Relaxed structures: Fm-3m ZrN(100) on P4/mmm FeNi(001)

5 cells of ZrN(100) on 8 of FeNi(001), with [031] along [110]; the film is strained by −2.4% and −2.4% in the plane and +0.9% along its normal. The learned potential PET-MAD placed the film on the substrate, for up to three pairs of terminations. DFT then relaxed up to 6 Å on each side of the interface, with the rest of the substrate held and the rest of the film rigid, and the same atoms of each slab alone.

The interface (32 Fe, 30 N, 32 Ni and 30 Zr atoms), relaxed in r2SCAN+rVV10:
124
Lattice="4.9959 4.9959 0 -4.9959 4.9959 0 0 0 40.32" pbc="T T F"
Ni 0 0 6.673
Ni -2.498 2.498 6.673
Ni 0 2.498 6.673
Ni 2.498 2.498 6.673
Ni -2.498 4.996 6.673
Ni 0 4.996 6.673
Ni 2.498 4.996 6.673
Ni 0 7.494 6.673
Fe -1.249 1.249 8.441
Fe 1.249 1.249 8.441
Fe -3.747 3.747 8.441
Fe -1.249 3.747 8.441
Fe 1.249 3.747 8.441
Fe 3.747 3.747 8.441
Fe -1.249 6.245 8.441
Fe 1.249 6.245 8.441
Ni 0 0 10.209
Ni -2.498 2.498 10.209
Ni 0 2.498 10.209
Ni 2.498 2.498 10.209
Ni -2.498 4.996 10.209
Ni 0 4.996 10.209
Ni 2.498 4.996 10.209
Ni 0 7.494 10.209
Fe -1.249 1.249 11.976
Fe 1.249 1.249 11.976
Fe -3.747 3.747 11.976
Fe -1.249 3.747 11.976
Fe 1.249 3.747 11.976
Fe 3.747 3.747 11.976
Fe -1.249 6.245 11.976
Fe 1.249 6.245 11.976
Ni 0 0 13.744
Ni -2.498 2.498 13.744
Ni 0 2.498 13.744
Ni 2.498 2.498 13.744
Ni -2.498 4.996 13.744
Ni 0 4.996 13.744
Ni 2.498 4.996 13.744
Ni 0 7.494 13.744
Fe 1.27 3.727 15.514
Fe -3.745 3.764 15.527
Fe -1.257 3.761 15.501
Fe -3.748 6.224 15.529
Fe 3.752 6.239 15.5
Fe -1.285 6.259 15.523
Fe 1.221 6.264 15.512
Fe -1.217 8.732 15.525
Ni -2.496 2.536 17.237
Ni -0.005 2.469 17.247
Ni -0.055 5.022 17.215
Ni 2.538 4.983 17.209
Ni -2.49 7.45 17.348
Ni -4.952 4.982 17.392
Ni -2.536 5.006 17.436
Ni -0.018 7.531 17.361
Fe 1.038 3.78 18.811
Fe 1.459 6.247 18.823
Fe -1.054 1.272 19.011
Fe -1.464 3.661 19.068
Fe 3.443 3.822 19.086
Fe -0.945 6.144 19.155
Fe -3.473 6.379 19.418
Fe 0.933 8.68 19.412
Zr 0.687 3.589 21.401
Zr 1.744 6.557 21.434
Zr -0.304 0.541 21.561
Zr -2.273 4.592 21.586
Zr -1.293 7.566 21.614
N -3.32 6.581 21.716
N 0.74 8.548 21.718
N -1.282 2.579 21.777
N 2.693 4.545 21.828
N -0.276 5.593 21.802
N -0.288 0.568 23.945
N -2.287 4.575 23.943
N -1.288 7.566 23.949
Zr -1.285 2.571 23.994
N 0.708 3.567 23.963
Zr 2.698 4.572 24.005
Zr -0.277 5.564 24.003
Zr -3.299 6.576 23.991
N 1.711 6.572 23.952
Zr 0.72 8.56 23.991
Zr -0.29 0.573 26.323
N -1.289 2.571 26.323
Zr 0.71 3.571 26.323
Zr -2.288 4.57 26.323
N 2.708 4.57 26.323
N -0.29 5.569 26.323
N -3.287 6.568 26.323
Zr 1.709 6.568 26.323
Zr -1.289 7.567 26.323
N 0.71 8.566 26.323
N -0.29 0.573 28.635
Zr -1.289 2.571 28.635
N 0.71 3.571 28.635
N -2.288 4.57 28.635
Zr 2.708 4.57 28.635
Zr -0.29 5.569 28.635
Zr -3.287 6.568 28.635
N 1.709 6.568 28.635
N -1.289 7.567 28.635
Zr 0.71 8.566 28.635
Zr -0.291 0.572 30.928
Zr 0.708 3.569 30.928
Zr -2.289 4.568 30.928
Zr 1.707 6.567 30.928
Zr -1.29 7.566 30.928
N -1.288 2.57 30.962
N 2.709 4.568 30.962
N -0.289 5.567 30.962
N -3.286 6.566 30.962
N 0.71 8.565 30.962
Zr -1.289 2.571 33.135
Zr 2.708 4.569 33.135
Zr -0.29 5.569 33.135
Zr -3.287 6.568 33.135
Zr 0.71 8.566 33.135
N -0.287 0.573 33.359
N 0.712 3.57 33.359
N -2.286 4.569 33.359
N 1.711 6.568 33.359
N -1.287 7.567 33.359

The strained slab of Fm-3m ZrN(100) alone (30 N and 30 Zr atoms), relaxed in r2SCAN+rVV10:
60
Lattice="4.9959 4.9959 0 -4.9959 4.9959 0 0 0 25.6" pbc="T T F"
N -0.88 2.667 6.965
N 3.116 4.665 6.965
N 0.119 5.664 6.965
N -2.879 6.663 6.965
N 1.118 8.662 6.965
Zr 0.119 0.668 7.121
Zr 1.118 3.666 7.121
Zr -1.88 4.665 7.121
Zr 2.117 6.663 7.121
Zr -0.88 7.663 7.121
N 0.119 0.668 9.313
Zr -0.88 2.667 9.348
N 1.118 3.666 9.313
N -1.88 4.665 9.313
Zr 3.116 4.665 9.348
Zr 0.119 5.664 9.348
Zr -2.879 6.663 9.348
N 2.117 6.663 9.313
N -0.88 7.663 9.313
Zr 1.118 8.662 9.348
Zr 0.119 0.668 11.644
N -0.88 2.667 11.644
Zr 1.118 3.666 11.644
Zr -1.88 4.665 11.644
N 3.116 4.665 11.644
N 0.119 5.664 11.644
N -2.879 6.663 11.644
Zr 2.117 6.663 11.644
Zr -0.881 7.663 11.644
N 1.118 8.662 11.644
N 0.119 0.668 13.956
Zr -0.88 2.667 13.956
N 1.118 3.666 13.956
N -1.88 4.665 13.956
Zr 3.116 4.665 13.956
Zr 0.119 5.664 13.956
Zr -2.879 6.663 13.956
N 2.117 6.663 13.956
N -0.881 7.663 13.956
Zr 1.118 8.662 13.956
Zr 0.117 0.667 16.249
Zr 1.117 3.665 16.249
Zr -1.881 4.664 16.249
Zr 2.116 6.662 16.249
Zr -0.882 7.661 16.249
N -0.88 2.665 16.283
N 3.117 4.663 16.283
N 0.119 5.662 16.283
N -2.878 6.662 16.283
N 1.119 8.66 16.283
Zr -0.881 2.667 18.456
Zr 3.116 4.665 18.456
Zr 0.119 5.664 18.456
Zr -2.879 6.663 18.456
Zr 1.118 8.662 18.456
N 0.121 0.668 18.68
N 1.12 3.666 18.68
N -1.878 4.665 18.68
N 2.119 6.663 18.68
N -0.878 7.662 18.68

The interface (32 Fe, 30 N, 32 Ni and 30 Zr atoms), relaxed in r2SCAN+rVV10:
124
Lattice="4.9959 4.9959 0 -4.9959 4.9959 0 0 0 40.32" pbc="T T F"
Fe -1.249 1.249 6.88
Fe 1.249 1.249 6.88
Fe -3.747 3.747 6.88
Fe -1.249 3.747 6.88
Fe 1.249 3.747 6.88
Fe 3.747 3.747 6.88
Fe -1.249 6.245 6.88
Fe 1.249 6.245 6.88
Ni 0 0 8.647
Ni -2.498 2.498 8.647
Ni 0 2.498 8.647
Ni 2.498 2.498 8.647
Ni -2.498 4.996 8.647
Ni 0 4.996 8.647
Ni 2.498 4.996 8.647
Ni 0 7.494 8.647
Fe -1.249 1.249 10.415
Fe 1.249 1.249 10.415
Fe -3.747 3.747 10.415
Fe -1.249 3.747 10.415
Fe 1.249 3.747 10.415
Fe 3.747 3.747 10.415
Fe -1.249 6.245 10.415
Fe 1.249 6.245 10.415
Ni 0 0 12.183
Ni -2.498 2.498 12.183
Ni 0 2.498 12.183
Ni 2.498 2.498 12.183
Ni -2.498 4.996 12.183
Ni 0 4.996 12.183
Ni 2.498 4.996 12.183
Ni 0 7.494 12.183
Fe -1.249 1.249 13.951
Fe 1.249 1.249 13.951
Fe -3.747 3.747 13.951
Fe -1.249 3.747 13.951
Fe 1.249 3.747 13.951
Fe 3.747 3.747 13.951
Fe -1.249 6.245 13.951
Fe 1.249 6.245 13.951
Ni -2.485 2.517 15.732
Ni -0.019 2.51 15.732
Ni 2.483 2.483 15.739
Ni -4.978 5.011 15.737
Ni -2.478 4.983 15.731
Ni -0.011 4.977 15.73
Ni 2.484 5.013 15.738
Ni 0.016 7.478 15.738
Fe 3.75 3.75 17.312
Fe -1.255 1.365 17.475
Fe 1.133 3.738 17.47
Fe -3.63 3.757 17.475
Fe -1.237 6.128 17.47
Fe -3.746 6.241 17.49
Fe 1.252 6.246 17.49
Fe -1.247 3.748 17.755
Ni 2.478 2.611 19.002
Ni 2.612 5.018 19.008
Ni -0.111 7.47 19.008
Ni 0.025 9.879 19.014
Ni -0.112 2.22 19.52
Ni 0.285 4.876 19.516
Ni -2.361 5.281 19.523
Ni 2.221 7.622 19.527
Zr 1.777 2.792 21.391
Zr -4.235 4.713 21.399
Zr 2.808 5.74 21.394
Zr -0.267 6.757 21.397
Zr -1.23 3.751 21.483
N -0.2 1.763 21.623
N 0.76 4.78 21.624
N -2.258 5.742 21.625
N 1.777 7.717 21.624
N -1.229 8.746 21.756
N 1.766 2.754 23.822
N -1.229 3.752 23.813
N -4.224 4.749 23.821
N 2.769 5.752 23.821
N -0.231 6.746 23.821
Zr -0.223 1.751 23.875
Zr 0.773 4.757 23.875
Zr -2.235 5.753 23.875
Zr 1.766 7.741 23.875
Zr -1.229 8.747 23.895
N -0.229 1.753 26.199
Zr 1.769 2.752 26.199
Zr -1.228 3.752 26.199
Zr -4.226 4.751 26.199
N 0.77 4.751 26.199
N -2.228 5.75 26.199
Zr 2.768 5.75 26.199
Zr -0.229 6.749 26.199
N 1.769 7.748 26.199
N -1.228 8.747 26.199
Zr -0.229 1.753 28.511
N 1.769 2.752 28.511
N -1.228 3.752 28.511
N -4.226 4.751 28.511
Zr 0.77 4.751 28.511
Zr -2.228 5.75 28.511
N 2.768 5.75 28.511
N -0.229 6.749 28.511
Zr 1.769 7.748 28.511
Zr -1.228 8.747 28.511
N -0.228 1.751 30.838
Zr 1.768 2.751 30.804
Zr -1.23 3.75 30.804
Zr -4.227 4.749 30.804
N 0.771 4.749 30.838
N -2.227 5.748 30.838
Zr 2.767 5.748 30.804
Zr -0.231 6.748 30.804
N 1.77 7.747 30.838
N -1.228 8.746 30.838
Zr -0.229 1.753 33.011
Zr 0.77 4.75 33.011
Zr -2.228 5.75 33.011
Zr 1.769 7.748 33.011
Zr -1.228 8.747 33.011
N 1.771 2.752 33.235
N -1.226 3.751 33.235
N -4.224 4.75 33.235
N 2.77 5.75 33.235
N -0.227 6.749 33.235
